Relaxed structures from a DFT study of interstitial Cl at the 1/2⟨111⟩ edge dislocation in Mo (Im-3m)

They can include metastable forms and reference structures, such as a clean host or a free molecule. Learned potentials proposed many of the starting structures, and made any amorphous part.

The defect in the dipole's cell (ClMo609), relaxed in PBEsol with the first 430 atoms held:
610
Lattice="39.4671 0 0 0.48 30.9928 -2.5555 0 0 7.6665" pbc="T T T"
Mo 0.737 15.525 -1.279
Mo 19.166 15.548 -1.276
Mo 3.352 15.666 -1.283
Mo 16.553 15.688 -1.271
Mo 5.978 15.79 -1.285
Mo 13.926 15.808 -1.269
Mo 8.623 15.868 -1.281
Mo 11.278 15.875 -1.274
Mo 19.305 20.083 -1.265
Mo 3.249 20.169 -1.292
Mo 16.651 20.191 -1.264
Mo 5.921 20.255 -1.288
Mo 8.605 20.305 -1.281
Mo 11.294 20.31 -1.274
Mo 13.979 20.27 -1.267
Mo 3.116 24.606 -1.279
Mo 16.776 24.633 -1.279
Mo 5.853 24.684 -1.278
Mo 8.585 24.732 -1.278
Mo 11.314 24.739 -1.277
Mo 14.043 24.704 -1.277
Mo 39.632 28.833 -1.274
Mo 19.711 28.874 -1.284
Mo 2.982 28.958 -1.275
Mo 16.897 29.002 -1.282
Mo 5.782 29.067 -1.276
Mo 8.563 29.141 -1.276
Mo 14.105 29.103 -1.283
Mo 11.332 29.156 -1.281
Mo 7.921 9.15 -0.061
Mo 0.536 0.027 -0.001
Mo 17.433 0.123 -0.001
Mo 3.369 0.162 -0.002
Mo 6.193 0.287 -0.003
Mo 14.602 0.259 -0.001
Mo 8.998 0.365 -0.001
Mo 11.792 0.355 -0.001
Mo 26 4.092 0.002
Mo 28.751 4.053 -0.001
Mo 31.499 4.063 -0.003
Mo 34.255 4.121 -0.004
Mo 23.237 4.174 0.003
Mo 37.024 4.211 -0.005
Mo 0.342 4.321 -0.009
Mo 20.457 4.281 0.006
Mo 3.151 4.448 -0.015
Mo 17.654 4.41 0.012
Mo 6.005 4.602 -0.018
Mo 14.806 4.567 0.015
Mo 11.882 4.737 0
Mo 8.942 4.756 -0.001
Mo 26.061 8.509 -0.007
Mo 28.769 8.474 -0.003
Mo 31.477 8.481 0.001
Mo 34.185 8.527 0.005
Mo 23.36 8.578 -0.009
Mo 36.887 8.604 0.007
Mo 20.668 8.673 -0.008
Mo 39.581 8.703 0.005
Mo 2.783 8.817 0
Mo 17.996 8.785 -0.003
Mo 15.368 8.926 0.015
Mo 5.402 8.957 -0.021
Mo 10.372 9.237 0.008
Mo 28.786 12.909 -0.006
Mo 31.459 12.915 0.003
Mo 26.12 12.958 -0.013
Mo 34.122 12.977 0.009
Mo 23.472 13.054 -0.015
Mo 36.768 13.08 0.011
Mo 20.845 13.179 -0.012
Mo 39.395 13.207 0.009
Mo 2.541 13.349 0.006
Mo 18.233 13.32 -0.008
Mo 5.145 13.5 0.004
Mo 15.631 13.474 -0.004
Mo 7.76 13.626 0.002
Mo 13.021 13.609 -0.001
Mo 10.391 13.67 0
Mo 39.271 17.75 -0.011
Mo 2.426 17.883 -0.013
Mo 18.353 17.864 0.012
Mo 5.066 17.995 -0.012
Mo 15.719 17.981 0.014
Mo 7.724 18.072 -0.007
Mo 10.396 18.096 0.002
Mo 13.065 18.064 0.01
Mo 2.286 22.367 -0.008
Mo 15.813 22.448 0.007
Mo 18.508 22.36 0.006
Mo 4.986 22.452 -0.007
Mo 7.693 22.509 -0.004
Mo 10.401 22.529 0.001
Mo 13.109 22.507 0.004
Mo 2.124 26.756 0.004
Mo 18.688 26.756 -0.007
Mo 4.898 26.854 0.002
Mo 7.657 26.924 0.001
Mo 10.407 26.95 0
Mo 13.156 26.926 -0.003
Mo 15.914 26.857 -0.004
Mo 21.696 30.924 -0.001
Mo 38.594 30.931 -0.001
Mo 12.836 9.119 0.058
Mo 4.847 6.682 1.25
Mo 7.726 6.818 1.226
Mo 22.242 2.038 1.281
Mo 36.157 2.006 1.274
Mo 38.969 2.127 1.272
Mo 19.421 2.17 1.283
Mo 2.33 2.26 1.269
Mo 16.58 2.319 1.285
Mo 5.179 2.408 1.269
Mo 8.033 2.543 1.271
Mo 13.721 2.477 1.281
Mo 10.875 2.571 1.279
Mo 25.12 6.316 1.276
Mo 27.85 6.268 1.276
Mo 30.578 6.262 1.276
Mo 33.309 6.298 1.277
Mo 22.385 6.396 1.278
Mo 36.044 6.367 1.277
Mo 19.643 6.496 1.283
Mo 38.785 6.46 1.275
Mo 2.066 6.567 1.267
Mo 16.886 6.612 1.296
Mo 14.068 6.742 1.31
Mo 11.056 6.852 1.3
Mo 27.882 10.699 1.27
Mo 30.571 10.69 1.277
Mo 33.258 10.725 1.284
Mo 22.534 10.842 1.262
Mo 25.2 10.752 1.264
Mo 35.934 10.801 1.29
Mo 38.594 10.906 1.29
Mo 1.764 11.03 1.288
Mo 19.887 10.957 1.265
Mo 17.268 11.093 1.27
Mo 4.369 11.178 1.281
Mo 14.681 11.264 1.281
Mo 6.945 11.353 1.271
Mo 12.107 11.42 1.286
Mo 9.524 11.462 1.274
Mo 22.646 15.356 1.27
Mo 38.463 15.43 1.279
Mo 20.036 15.499 1.276
Mo 1.608 15.573 1.275
Mo 17.425 15.642 1.284
Mo 4.225 15.71 1.271
Mo 6.857 15.822 1.271
Mo 14.804 15.772 1.287
Mo 9.509 15.879 1.276
Mo 12.163 15.86 1.284
Mo 1.477 20.097 1.264
Mo 4.138 20.201 1.263
Mo 14.872 20.248 1.29
Mo 17.538 20.157 1.291
Mo 6.814 20.276 1.27
Mo 9.502 20.311 1.276
Mo 12.19 20.302 1.284
Mo 1.288 24.542 1.279
Mo 4.029 24.635 1.277
Mo 17.689 24.604 1.276
Mo 6.765 24.704 1.276
Mo 9.495 24.739 1.278
Mo 12.223 24.732 1.278
Mo 14.953 24.684 1.278
Mo 1.106 28.876 1.282
Mo 3.917 28.997 1.28
Mo 17.833 28.961 1.272
Mo 6.712 29.097 1.28
Mo 12.255 29.145 1.275
Mo 15.033 29.074 1.272
Mo 9.486 29.154 1.278
Mo 37.95 4.246 2.55
Mo 1.275 4.361 2.545
Mo 4.096 4.495 2.539
Mo 6.971 4.659 2.537
Mo 26.964 8.493 2.55
Mo 21.564 8.639 2.547
Mo 24.26 8.552 2.547
Mo 6.254 9.014 2.521
Mo 8.748 9.203 2.507
Mo 27.007 12.936 2.544
Mo 24.353 13.019 2.54
Mo 21.718 13.135 2.542
Mo 19.102 13.271 2.546
Mo 0.676 17.796 2.544
Mo 3.303 17.923 2.542
Mo 5.95 18.025 2.544
Mo 3.185 22.398 2.547
Mo 5.887 22.475 2.549
Mo 1.48 0.072 2.554
Mo 18.378 0.075 2.554
Mo 4.312 0.206 2.554
Mo 15.544 0.216 2.554
Mo 7.13 0.321 2.553
Mo 12.727 0.331 2.556
Mo 9.93 0.373 2.554
Mo 24.16 4.143 2.558
Mo 26.917 4.074 2.557
Mo 29.666 4.051 2.554
Mo 32.417 4.078 2.552
Mo 35.176 4.148 2.552
Mo 21.386 4.243 2.561
Mo 18.592 4.365 2.566
Mo 15.761 4.51 2.57
Mo 12.871 4.684 2.567
Mo 9.923 4.78 2.555
Mo 29.671 8.472 2.554
Mo 32.38 8.492 2.558
Mo 35.087 8.55 2.561
Mo 37.787 8.635 2.562
Mo 1.008 8.739 2.56
Mo 18.882 8.746 2.551
Mo 3.665 8.86 2.552
Mo 16.235 8.876 2.562
Mo 13.665 9.045 2.599
Mo 11.18 9.222 2.593
Mo 29.677 12.905 2.552
Mo 32.348 12.93 2.561
Mo 35.006 13.008 2.566
Mo 37.646 13.12 2.566
Mo 0.801 13.253 2.564
Mo 3.409 13.399 2.561
Mo 16.498 13.422 2.551
Mo 6.015 13.547 2.559
Mo 13.892 13.569 2.553
Mo 8.635 13.652 2.557
Mo 11.269 13.661 2.556
Mo 19.227 17.82 2.566
Mo 16.6 17.945 2.569
Mo 13.952 18.041 2.567
Mo 8.614 18.086 2.55
Mo 11.287 18.092 2.56
Mo 16.712 22.421 2.562
Mo 8.596 22.52 2.553
Mo 11.304 22.526 2.557
Mo 14.012 22.491 2.56
Mo 3.05 26.791 2.558
Mo 16.837 26.826 2.55
Mo 5.819 26.882 2.557
Mo 8.574 26.938 2.556
Mo 11.323 26.948 2.554
Mo 14.074 26.907 2.552
Mo 39.539 30.976 2.555
Mo 23.177 1.997 3.836
Mo 37.092 2.045 3.829
Mo 20.364 2.124 3.837
Mo 0.443 2.17 3.827
Mo 3.277 2.308 3.824
Mo 17.53 2.267 3.84
Mo 14.674 2.425 3.839
Mo 6.132 2.458 3.825
Mo 8.98 2.568 3.826
Mo 11.822 2.555 3.837
Mo 26.031 6.296 3.831
Mo 28.759 6.262 3.831
Mo 31.488 6.269 3.831
Mo 34.22 6.318 3.832
Mo 23.297 6.366 3.832
Mo 36.957 6.397 3.832
Mo 0.233 6.494 3.828
Mo 20.558 6.461 3.835
Mo 2.987 6.605 3.816
Mo 17.809 6.572 3.845
Mo 5.788 6.724 3.801
Mo 8.73 6.847 3.791
Mo 26.093 10.73 3.821
Mo 28.778 10.691 3.827
Mo 31.467 10.697 3.834
Mo 34.152 10.747 3.842
Mo 23.421 10.809 3.817
Mo 36.823 10.834 3.845
Mo 20.767 10.916 3.819
Mo 39.476 10.945 3.845
Mo 18.138 11.045 3.824
Mo 2.636 11.076 3.842
Mo 5.231 11.236 3.833
Mo 15.54 11.203 3.832
Mo 7.805 11.399 3.826
Mo 12.967 11.376 3.841
Mo 10.387 11.468 3.835
Mo 36.719 15.337 3.837
Mo 20.905 15.451 3.829
Mo 39.334 15.478 3.833
Mo 2.48 15.62 3.828
Mo 18.296 15.595 3.837
Mo 15.679 15.732 3.841
Mo 5.101 15.752 3.825
Mo 7.739 15.848 3.828
Mo 13.045 15.837 3.841
Mo 10.394 15.881 3.835
Mo 2.362 20.134 3.819
Mo 18.423 20.121 3.846
Mo 5.028 20.23 3.821
Mo 15.762 20.221 3.846
Mo 7.709 20.293 3.827
Mo 10.398 20.313 3.834
Mo 13.085 20.288 3.841
Mo 2.202 24.575 3.833
Mo 18.602 24.572 3.83
Mo 4.942 24.661 3.832
Mo 7.675 24.72 3.832
Mo 10.405 24.741 3.833
Mo 13.133 24.72 3.833
Mo 15.864 24.66 3.832
Mo 2.045 28.918 3.836
Mo 18.771 28.919 3.827
Mo 4.851 29.034 3.835
Mo 15.964 29.04 3.828
Mo 7.638 29.122 3.835
Mo 13.179 29.128 3.829
Mo 10.409 29.159 3.832
Mo 15.018 6.695 3.86
Mo 12.106 6.833 3.881
Mo 19.324 0.027 5.11
Mo 2.425 0.117 5.11
Mo 5.254 0.248 5.109
Mo 16.488 0.17 5.109
Mo 8.065 0.348 5.109
Mo 13.663 0.298 5.111
Mo 10.86 0.369 5.109
Mo 25.081 4.116 5.113
Mo 27.834 4.061 5.111
Mo 30.582 4.054 5.108
Mo 33.335 4.097 5.107
Mo 22.313 4.207 5.115
Mo 36.099 4.179 5.106
Mo 19.526 4.322 5.119
Mo 38.878 4.283 5.103
Mo 2.211 4.403 5.099
Mo 5.047 4.546 5.093
Mo 16.71 4.458 5.126
Mo 13.843 4.626 5.127
Mo 7.948 4.712 5.099
Mo 10.895 4.772 5.108
Mo 25.16 8.528 5.103
Mo 27.866 8.482 5.106
Mo 30.574 8.474 5.11
Mo 33.283 8.508 5.114
Mo 22.462 8.607 5.102
Mo 35.988 8.576 5.117
Mo 19.774 8.708 5.104
Mo 38.685 8.668 5.117
Mo 1.898 8.776 5.114
Mo 17.114 8.829 5.112
Mo 4.54 8.907 5.101
Mo 14.512 8.981 5.139
Mo 7.095 9.082 5.061
Mo 9.574 9.234 5.087
Mo 27.895 12.919 5.101
Mo 30.568 12.907 5.111
Mo 25.235 12.986 5.096
Mo 33.236 12.951 5.118
Mo 35.888 13.042 5.121
Mo 22.594 13.093 5.096
Mo 19.972 13.224 5.099
Mo 38.521 13.163 5.121
Mo 1.672 13.3 5.119
Mo 4.277 13.45 5.115
Mo 17.365 13.37 5.104
Mo 14.762 13.523 5.107
Mo 6.886 13.59 5.114
Mo 12.146 13.64 5.111
Mo 9.513 13.667 5.112
Mo 1.55 17.84 5.099
Mo 20.099 17.774 5.12
Mo 17.478 17.906 5.124
Mo 4.184 17.96 5.098
Mo 14.837 18.013 5.123
Mo 6.836 18.051 5.101
Mo 9.504 18.094 5.109
Mo 12.177 18.081 5.118
Mo 1.388 22.334 5.103
Mo 4.085 22.426 5.103
Mo 17.611 22.392 5.118
Mo 6.79 22.494 5.105
Mo 9.499 22.527 5.11
Mo 12.207 22.519 5.113
Mo 14.913 22.471 5.117
Mo 1.196 26.72 5.116
Mo 3.974 26.824 5.113
Mo 17.761 26.792 5.105
Mo 6.739 26.905 5.112
Mo 9.491 26.947 5.111
Mo 12.239 26.94 5.108
Mo 14.993 26.884 5.107
Mo 20.75 30.972 5.11
Mo 12.011 9.179 5.168
Mo 6.746 6.771 6.35
Mo 21.304 2.08 6.392
Mo 38.03 2.085 6.383
Mo 1.385 2.214 6.382
Mo 18.477 2.218 6.394
Mo 4.227 2.357 6.38
Mo 15.628 2.372 6.396
Mo 7.084 2.505 6.384
Mo 12.77 2.521 6.391
Mo 9.927 2.575 6.386
Mo 24.209 6.34 6.387
Mo 26.94 6.28 6.386
Mo 29.668 6.26 6.387
Mo 32.398 6.281 6.387
Mo 35.132 6.341 6.387
Mo 21.472 6.427 6.389
Mo 37.871 6.428 6.387
Mo 1.149 6.53 6.381
Mo 18.727 6.533 6.397
Mo 3.913 6.644 6.367
Mo 15.956 6.653 6.412
Mo 13.098 6.794 6.433
Mo 9.837 6.851 6.375
Mo 26.987 10.712 6.378
Mo 29.674 10.688 6.385
Mo 32.363 10.709 6.392
Mo 24.31 10.779 6.374
Mo 35.044 10.772 6.399
Mo 21.649 10.878 6.373
Mo 37.71 10.868 6.401
Mo 0.888 10.987 6.401
Mo 19.011 11 6.377
Mo 3.505 11.125 6.396
Mo 16.403 11.146 6.383
Mo 6.089 11.297 6.385
Mo 13.826 11.325 6.396
Mo 8.665 11.438 6.381
Mo 11.248 11.452 6.396
Mo 21.775 15.403 6.383
Mo 37.592 15.383 6.391
Mo 31.844 24.078 -1.402
Mo 29.683 19.511 -1.294
Mo 27.093 19.614 -1.278
Mo 32.273 19.602 -1.281
Mo 24.516 19.789 -1.262
Mo 34.854 19.761 -1.296
Mo 21.923 19.945 -1.262
Mo 37.449 19.918 -1.299
Mo 0.602 20.053 -1.295
Mo 27.7 24.118 -1.325
Mo 24.961 24.301 -1.283
Mo 34.437 24.27 -1.289
Mo 22.23 24.429 -1.274
Mo 37.13 24.399 -1.278
Mo 0.384 24.508 -1.282
Mo 19.505 24.538 -1.275
Mo 28.247 28.43 -1.273
Mo 31.103 28.425 -1.272
Mo 25.382 28.59 -1.271
Mo 33.96 28.559 -1.281
Mo 22.532 28.743 -1.28
Mo 36.813 28.708 -1.278
Cl 29.823 23.879 -0.362
Mo 28.8 17.332 -0.004
Mo 31.439 17.346 -0.008
Mo 26.175 17.42 0
Mo 34.058 17.453 -0.01
Mo 23.57 17.57 0.004
Mo 36.665 17.598 -0.01
Mo 20.966 17.722 0.009
Mo 28.85 21.695 0.001
Mo 31.361 21.75 -0.012
Mo 26.359 21.94 0
Mo 33.859 21.98 -0.014
Mo 23.799 22.114 0.015
Mo 36.44 22.133 -0.018
Mo 21.17 22.246 0.013
Mo 39.082 22.257 -0.014
Mo 27.132 26.339 0.012
Mo 30.21 26.259 0.018
Mo 33.166 26.363 -0.002
Mo 24.266 26.511 -0.003
Mo 36.017 26.528 0.005
Mo 21.463 26.643 -0.004
Mo 38.815 26.649 0.004
Mo 30.145 30.62 0
Mo 27.35 30.666 0.003
Mo 32.944 30.682 -0.004
Mo 24.527 30.789 0.004
Mo 35.768 30.805 -0.004
Mo 30.587 1.847 1.276
Mo 25.043 1.929 1.282
Mo 27.822 1.854 1.282
Mo 33.362 1.908 1.274
Mo 27.909 15.137 1.271
Mo 30.563 15.119 1.276
Mo 25.266 15.222 1.267
Mo 33.215 15.178 1.281
Mo 35.846 15.29 1.282
Mo 30.547 19.519 1.28
Mo 27.952 19.558 1.273
Mo 33.132 19.649 1.265
Mo 25.373 19.724 1.286
Mo 35.715 19.817 1.256
Mo 22.788 19.895 1.295
Mo 20.177 20.036 1.292
Mo 38.317 19.966 1.258
Mo 32.547 24.164 1.32
Mo 25.866 24.251 1.272
Mo 35.28 24.321 1.279
Mo 23.136 24.387 1.282
Mo 38.034 24.436 1.272
Mo 20.418 24.503 1.281
Mo 29.201 28.421 1.277
Mo 26.34 28.534 1.286
Mo 32.06 28.465 1.277
Mo 34.915 28.613 1.273
Mo 23.478 28.693 1.281
Mo 20.645 28.835 1.273
Mo 37.758 28.753 1.28
Mo 28.475 24.057 1.523
Mo 32.315 17.368 2.548
Mo 34.928 17.501 2.544
Mo 37.533 17.648 2.544
Mo 29.703 21.75 2.549
Mo 27.2 21.851 2.547
Mo 34.699 22.032 2.535
Mo 37.311 22.181 2.536
Mo 0.502 22.295 2.543
Mo 31.176 26.236 2.533
Mo 29.681 17.328 2.551
Mo 27.046 17.378 2.558
Mo 24.435 17.516 2.559
Mo 21.835 17.673 2.563
Mo 32.165 21.862 2.557
Mo 24.668 22.062 2.568
Mo 22.052 22.207 2.572
Mo 19.394 22.322 2.566
Mo 28.139 26.307 2.626
Mo 34.123 26.438 2.558
Mo 25.217 26.452 2.561
Mo 22.393 26.6 2.553
Mo 36.949 26.566 2.556
Mo 19.608 26.721 2.551
Mo 39.742 26.685 2.559
Mo 28.281 30.644 2.558
Mo 31.075 30.632 2.553
Mo 25.47 30.747 2.56
Mo 33.886 30.722 2.552
Mo 36.711 30.849 2.552
Mo 22.638 30.883 2.557
Mo 28.742 1.844 3.834
Mo 25.97 1.898 3.837
Mo 31.509 1.859 3.83
Mo 34.291 1.939 3.829
Mo 28.795 15.121 3.828
Mo 31.449 15.131 3.833
Mo 26.144 15.188 3.823
Mo 34.095 15.211 3.838
Mo 23.518 15.308 3.825
Mo 28.814 19.529 3.825
Mo 31.411 19.567 3.829
Mo 26.232 19.66 3.84
Mo 33.992 19.698 3.816
Mo 23.655 19.843 3.849
Mo 36.58 19.868 3.812
Mo 21.051 19.992 3.849
Mo 39.192 20.01 3.814
Mo 30.32 24.161 3.767
Mo 33.436 24.226 3.808
Mo 24.058 24.347 3.835
Mo 36.213 24.359 3.822
Mo 21.319 24.465 3.84
Mo 38.943 24.473 3.828
Mo 30.149 28.423 3.838
Mo 33.004 28.511 3.821
Mo 24.429 28.643 3.836
Mo 35.87 28.665 3.833
Mo 21.585 28.79 3.829
Mo 38.698 28.796 3.835
Mo 26.836 24.19 3.859
Mo 27.291 28.49 3.851
Mo 27.924 17.348 5.107
Mo 30.563 17.331 5.107
Mo 33.189 17.408 5.099
Mo 25.305 17.472 5.116
Mo 35.799 17.546 5.101
Mo 22.703 17.622 5.117
Mo 38.403 17.698 5.099
Mo 28.046 21.798 5.059
Mo 30.51 21.75 5.091
Mo 33.02 21.895 5.091
Mo 25.529 22.005 5.121
Mo 35.57 22.084 5.089
Mo 22.934 22.163 5.125
Mo 38.195 22.219 5.093
Mo 20.286 22.286 5.123
Mo 29.189 26.23 5.089
Mo 32.194 26.324 5.069
Mo 26.18 26.401 5.119
Mo 35.077 26.478 5.106
Mo 23.329 26.558 5.107
Mo 37.885 26.608 5.112
Mo 20.536 26.682 5.106
Mo 29.216 30.624 5.115
Mo 26.41 30.704 5.117
Mo 32.011 30.655 5.108
Mo 23.584 30.835 5.114
Mo 34.825 30.763 5.107
Mo 37.656 30.893 5.109
Mo 29.664 1.841 6.389
Mo 26.899 1.871 6.393
Mo 32.433 1.88 6.386
Mo 24.111 1.962 6.392
Mo 35.224 1.972 6.385
Mo 29.68 15.116 6.384
Mo 27.025 15.157 6.38
Mo 32.334 15.152 6.391
Mo 34.972 15.248 6.393
Mo 24.39 15.261 6.379
